Relaxed structures: Fm-3m Ir(110) on Ia-3 La2O3(110)

8 cells of Ir(110) on 1 of La2O3(110), with [1-12] along [1-1-1]; the film is strained by +4.6% and +4.6% in the plane and −1.8% along its normal. The learned potential PET-MAD placed the film on the substrate, for up to three pairs of terminations. DFT then relaxed up to 6 Å on each side of the interface, with the rest of the substrate held and the rest of the film rigid, and the same atoms of each slab alone.

The interface (Ir72La40O60), relaxed in r2SCAN+rVV10:
172
Lattice="9.8162 0 0 -3.2721 9.2548 0 0 0 44.8" pbc="T T F"
O 0.89 4.561 7.113
La 4.711 0.272 7.169
O 4.1 2.507 7.181
O 7.115 6.402 7.313
La 1.665 2.4 7.401
La 4.948 6.988 7.374
O 2.652 7.501 7.393
La -1.365 4.477 7.56
O 2.568 0.045 7.724
O -0.659 2.122 7.65
La 1.816 5.771 8.89
O 5.627 0.937 9.143
O 4.325 5.663 9.097
O 5.628 8.332 9.056
La -1.796 7.83 9.179
La 4.753 3.272 9.276
O 2.262 3.368 9.421
O 7.13 3.611 9.372
O -0.551 5.779 9.373
La 8.031 1.32 9.487
O 2.236 6.903 11.036
O -0.788 9.168 10.971
La 4.723 7.082 11.068
O -0.532 2.456 11.194
La 4.898 0.006 11.274
La -1.616 4.638 11.274
O 7.094 6.813 11.324
La 1.826 2.185 11.484
O 4.312 2.358 11.484
O 7.343 0.053 11.567
La -1.45 7.966 13.025
O 7.095 3.458 13.096
O 4.314 5.945 13.111
O -0.551 5.642 13.186
La 8.367 1.421 13.254
O 2.231 3.675 13.322
La 1.822 6.048 13.254
O 0.895 0.901 13.411
O 0.895 8.362 13.396
La 4.722 3.602 13.482
La 7.994 4.759 15.029
O -2.488 7.166 15.047
O 4.167 9.246 14.957
O 4.056 2.019 15.168
La 1.636 2.314 15.257
O -0.784 2.609 15.347
La 4.908 6.941 15.257
O 2.488 6.716 15.468
La 1.822 9.123 15.486
O 5.649 4.636 15.558
La 8.367 1.025 17.033
O 2.377 3.726 17.104
O -0.895 5.52 17.118
O 1.041 0.953 17.193
La 4.722 3.207 17.261
La -1.823 7.834 17.261
O 0.551 8.241 17.329
O 5.993 1.169 17.419
O 5.503 7.937 17.404
La 1.45 5.916 17.489
La 1.45 2.446 19.037
O 5.76 4.558 18.965
O 8.775 2.271 19.054
O 2.721 7.071 19.175
La 4.908 0 19.265
La -1.636 4.627 19.265
O 3.823 2.184 19.354
La 5.095 6.809 19.493
O -2.231 6.984 19.476
O 0.784 4.697 19.565
La 5.098 3.328 21.037
O 1.046 1.321 21.113
O 0.557 8.095 21.129
O 5.991 0.996 21.213
La 8.361 1.405 21.235
La 1.83 6.054 21.277
O 7.436 3.728 21.394
O 4.17 5.512 21.438
O 5.494 8.289 21.357
La -1.827 8.239 21.477
O 4.066 2.514 23.043
O 0.905 4.662 22.999
La 4.728 0.117 23.082
O 7.333 6.679 23.171
La 1.643 2.336 23.272
La 4.903 6.887 23.32
O 9.058 2.082 23.418
O 2.509 7.25 23.355
La -1.45 4.498 23.494
O 2.374 0.029 23.564
La 1.773 5.742 25.083
O 5.66 8.248 25.146
O 5.725 0.922 25.15
La 4.724 3.19 25.25
O 7.111 3.534 25.225
O 4.262 5.547 25.214
La -1.806 7.886 25.192
La 8.043 1.198 25.323
O 2.248 3.425 25.29
O -0.624 5.841 25.268
Ir 5.579 0.968 27.306
Ir 2.291 3.26 27.326
Ir 7.321 3.452 27.301
Ir -0.789 5.787 27.332
Ir 4.092 5.773 27.28
Ir 5.696 8.108 27.304
Ir 0.767 1.099 27.407
Ir 0.789 8.053 27.411
Ir 3.201 1.089 28.526
Ir 8.089 1.122 28.528
Ir -0.108 3.404 28.536
Ir 4.83 3.378 28.529
Ir 1.636 5.705 28.503
Ir 6.527 5.75 28.538
Ir -1.699 8.018 28.518
Ir 3.241 7.982 28.519
Ir 4.047 5.691 29.841
Ir 0.74 1.063 29.946
Ir 5.671 1.086 29.865
Ir 2.402 3.421 29.881
Ir 7.276 3.4 29.851
Ir -0.876 5.705 29.883
Ir 0.732 8.007 29.943
Ir 5.666 8.033 29.862
Ir 3.213 1.081 31.237
Ir 8.098 1.087 31.246
Ir -0.071 3.404 31.237
Ir 4.846 3.401 31.239
Ir 1.59 5.694 31.237
Ir 6.484 5.712 31.237
Ir -1.704 8.018 31.249
Ir 3.22 8.02 31.231
Ir 0.754 1.081 32.545
Ir 5.662 1.081 32.545
Ir 2.39 3.395 32.545
Ir 7.298 3.395 32.545
Ir -0.882 5.709 32.545
Ir 4.026 5.709 32.545
Ir 0.754 8.022 32.545
Ir 5.662 8.022 32.545
Ir 3.208 1.078 33.861
Ir 8.116 1.078 33.861
Ir -0.064 3.392 33.861
Ir 4.844 3.392 33.861
Ir 1.572 5.706 33.861
Ir 6.48 5.706 33.861
Ir -1.7 8.02 33.861
Ir 3.208 8.02 33.861
Ir 0.759 1.081 35.197
Ir 5.667 1.081 35.197
Ir 2.395 3.395 35.197
Ir 7.303 3.395 35.197
Ir -0.877 5.709 35.197
Ir 4.031 5.709 35.197
Ir 0.759 8.022 35.197
Ir 5.667 8.022 35.197
Ir 3.213 1.078 36.626
Ir 8.121 1.078 36.626
Ir -0.059 3.392 36.626
Ir 4.849 3.392 36.626
Ir 1.577 5.706 36.626
Ir 6.485 5.706 36.626
Ir -1.696 8.02 36.626
Ir 3.213 8.02 36.626
Ir 0.759 1.076 37.719
Ir 5.667 1.076 37.719
Ir 2.395 3.39 37.719
Ir 7.303 3.39 37.719
Ir -0.877 5.703 37.719
Ir 4.031 5.703 37.719
Ir 0.759 8.017 37.719
Ir 5.667 8.017 37.719

The strained slab of Fm-3m Ir(110) alone (Ir72), relaxed in r2SCAN+rVV10:
72
Lattice="9.8162 0 0 -3.2721 9.2548 0 0 0 24" pbc="T T F"
Ir 0.737 1.063 6.878
Ir 5.645 1.063 6.878
Ir 2.402 3.416 6.878
Ir 7.31 3.416 6.878
Ir -0.899 5.69 6.878
Ir 4.009 5.69 6.878
Ir 0.766 8.044 6.879
Ir 5.674 8.044 6.879
Ir 3.196 1.09 7.946
Ir 8.104 1.09 7.946
Ir -0.057 3.389 7.946
Ir 4.851 3.389 7.946
Ir 1.559 5.717 7.946
Ir 6.468 5.717 7.946
Ir -1.693 8.017 7.946
Ir 3.215 8.017 7.946
Ir 0.751 1.084 9.389
Ir 5.659 1.084 9.389
Ir 2.386 3.395 9.389
Ir 7.294 3.395 9.389
Ir -0.885 5.711 9.389
Ir 4.023 5.711 9.389
Ir 0.75 8.023 9.389
Ir 5.658 8.023 9.389
Ir 3.204 1.084 10.704
Ir 8.112 1.084 10.704
Ir -0.065 3.396 10.704
Ir 4.843 3.396 10.704
Ir 1.568 5.711 10.704
Ir 6.476 5.711 10.704
Ir -1.701 8.023 10.704
Ir 3.207 8.023 10.704
Ir 0.751 1.083 12.002
Ir 5.659 1.083 12.002
Ir 2.387 3.397 12.002
Ir 7.295 3.397 12.002
Ir -0.885 5.711 12.002
Ir 4.023 5.711 12.002
Ir 0.751 8.024 12.002
Ir 5.659 8.024 12.002
Ir 3.204 1.081 13.318
Ir 8.112 1.081 13.318
Ir -0.068 3.394 13.318
Ir 4.84 3.394 13.318
Ir 1.568 5.708 13.318
Ir 6.476 5.708 13.318
Ir -1.704 8.022 13.318
Ir 3.204 8.022 13.318
Ir 0.755 1.083 14.654
Ir 5.663 1.083 14.654
Ir 2.391 3.397 14.654
Ir 7.3 3.397 14.654
Ir -0.881 5.711 14.654
Ir 4.027 5.711 14.654
Ir 0.755 8.024 14.654
Ir 5.664 8.024 14.654
Ir 3.209 1.081 16.083
Ir 8.117 1.081 16.083
Ir -0.063 3.394 16.083
Ir 4.845 3.394 16.083
Ir 1.573 5.708 16.083
Ir 6.481 5.708 16.083
Ir -1.699 8.022 16.083
Ir 3.209 8.022 16.083
Ir 0.755 1.078 17.176
Ir 5.664 1.078 17.176
Ir 2.392 3.392 17.176
Ir 7.3 3.392 17.176
Ir -0.881 5.705 17.176
Ir 4.028 5.705 17.176
Ir 0.756 8.019 17.176
Ir 5.664 8.019 17.176

The interface (Ir72La40O60), relaxed in r2SCAN+rVV10:
172
Lattice="9.8162 0 0 -3.2721 9.2548 0 0 0 44.8" pbc="T T F"
La 1.867 5.608 7.134
O 5.573 0.933 7.185
O 5.866 8.563 7.23
O 4.21 5.542 7.317
La -1.835 7.83 7.341
La 4.71 3.201 7.374
O -0.43 5.976 7.425
La 7.859 1.274 7.536
O 2.182 3.456 7.537
O 6.941 3.511 7.631
O -0.828 9.176 8.85
La 4.751 7.072 8.932
O 2.235 6.875 9.014
O -0.577 2.401 9.159
La -1.573 4.601 9.155
La 1.604 9.248 9.206
O 7.155 6.83 9.255
O 7.274 0.117 9.502
La 1.767 2.192 9.467
O 4.268 2.349 9.487
La -1.453 7.955 11.046
O 7.106 3.474 11.078
O 4.337 5.976 11.067
La 8.341 1.429 11.243
O -0.543 5.659 11.188
La 1.822 6.041 11.244
O 2.224 3.686 11.316
O 0.886 0.883 11.395
O 0.866 8.359 11.38
La 4.739 3.617 11.453
O 4.167 9.246 12.925
La 7.994 4.759 12.996
O -2.488 7.166 13.014
O 4.056 2.019 13.135
La 1.636 2.314 13.225
La 4.908 6.941 13.225
O -0.784 2.609 13.314
O 2.488 6.716 13.435
O 5.649 4.636 13.525
La 1.822 9.123 13.453
La 8.367 1.025 15
O 2.377 3.726 15.071
O -0.895 5.52 15.086
O 1.041 0.953 15.161
La 4.722 3.207 15.229
La -1.823 7.834 15.229
O 0.551 8.241 15.296
O 5.993 1.169 15.386
O 5.503 7.937 15.371
La 1.45 5.916 15.457
O 5.76 4.558 16.932
O 8.775 2.271 17.021
La 1.45 2.446 17.004
O 2.721 7.071 17.143
La 4.908 0 17.232
La -1.636 4.627 17.232
O 3.823 2.184 17.322
O -2.231 6.984 17.443
O 0.784 4.697 17.532
La 5.095 6.809 17.461
La 5.095 3.339 19.008
O 1.041 1.318 19.093
O 0.551 8.085 19.078
O 5.993 1.014 19.168
La 8.367 1.421 19.236
La 1.822 6.048 19.236
O 5.503 8.302 19.304
O 7.439 3.735 19.379
O 4.167 5.529 19.393
La -1.823 8.23 19.464
O 0.892 4.646 20.94
La 4.709 0.135 21.005
O 4.064 2.553 21.017
La 1.642 2.338 21.197
O 7.338 6.657 21.159
La 4.907 6.936 21.245
O 9.044 2.087 21.441
O 2.483 7.245 21.35
La -1.44 4.502 21.456
O 2.371 0.031 21.587
O 5.598 0.879 23.084
La 1.823 5.672 23.067
O 5.649 8.296 23.112
La 4.733 3.234 23.237
O 4.293 5.579 23.157
O 2.2 3.34 23.317
O 7.12 3.606 23.305
La -1.828 7.836 23.297
La 7.945 1.237 23.445
O -0.547 5.785 23.406
La 4.762 7.002 25.042
O -0.666 2.317 25.139
O 2.274 6.879 25.12
O -0.914 9.2 25.114
La -1.6 4.598 25.19
O 7.12 6.722 25.201
La 1.555 9.195 25.191
La 1.718 2.208 25.298
O 4.164 2.266 25.251
O 3.964 9.235 25.326
Ir 2.331 6.696 27.232
Ir -0.807 2.288 27.276
Ir 4.137 2.314 27.309
Ir 7.258 6.769 27.279
Ir -0.888 9.098 27.278
Ir 4.115 9.194 27.329
Ir 0.809 4.548 27.386
Ir 5.654 4.514 27.388
Ir 1.63 2.188 28.51
Ir 6.542 2.216 28.517
Ir 3.232 4.523 28.519
Ir 8.137 4.525 28.506
Ir -0.089 6.835 28.492
Ir 4.823 6.855 28.48
Ir 1.591 9.146 28.494
Ir 6.488 9.156 28.516
Ir 8.965 2.21 29.834
Ir 2.399 6.845 29.814
Ir 7.314 6.847 29.837
Ir -0.857 9.151 29.831
Ir 4.045 2.189 29.853
Ir 0.753 4.499 29.927
Ir 5.706 4.532 29.926
Ir 4.018 9.143 29.868
Ir 1.609 2.196 31.226
Ir 6.515 2.203 31.219
Ir 3.229 4.523 31.216
Ir 8.138 4.524 31.228
Ir -0.05 6.84 31.21
Ir 4.852 6.844 31.214
Ir 1.598 9.143 31.217
Ir 6.507 9.149 31.215
Ir 4.047 2.208 32.524
Ir 8.955 2.208 32.524
Ir 0.775 4.522 32.524
Ir 5.683 4.522 32.524
Ir 2.411 6.836 32.524
Ir 7.319 6.836 32.524
Ir -0.861 9.149 32.524
Ir 4.047 9.149 32.524
Ir 1.593 2.205 33.84
Ir 6.501 2.205 33.84
Ir 3.229 4.519 33.84
Ir 8.137 4.519 33.84
Ir -0.043 6.833 33.84
Ir 4.865 6.833 33.84
Ir 1.593 9.146 33.84
Ir 6.501 9.146 33.84
Ir 4.052 2.208 35.176
Ir 8.96 2.208 35.176
Ir 0.78 4.522 35.176
Ir 5.688 4.522 35.176
Ir 2.416 6.836 35.176
Ir 7.324 6.836 35.176
Ir -0.856 9.149 35.176
Ir 4.052 9.149 35.176
Ir 1.598 2.205 36.605
Ir 6.506 2.205 36.605
Ir 3.234 4.519 36.605
Ir 8.142 4.519 36.605
Ir -0.038 6.833 36.605
Ir 4.87 6.833 36.605
Ir 1.598 9.146 36.605
Ir 6.506 9.146 36.605
Ir 4.052 2.203 37.698
Ir 8.96 2.203 37.698
Ir 0.78 4.516 37.698
Ir 5.688 4.516 37.698
Ir 2.416 6.83 37.698
Ir 7.324 6.83 37.698
Ir -0.856 9.144 37.698
Ir 4.052 9.144 37.698
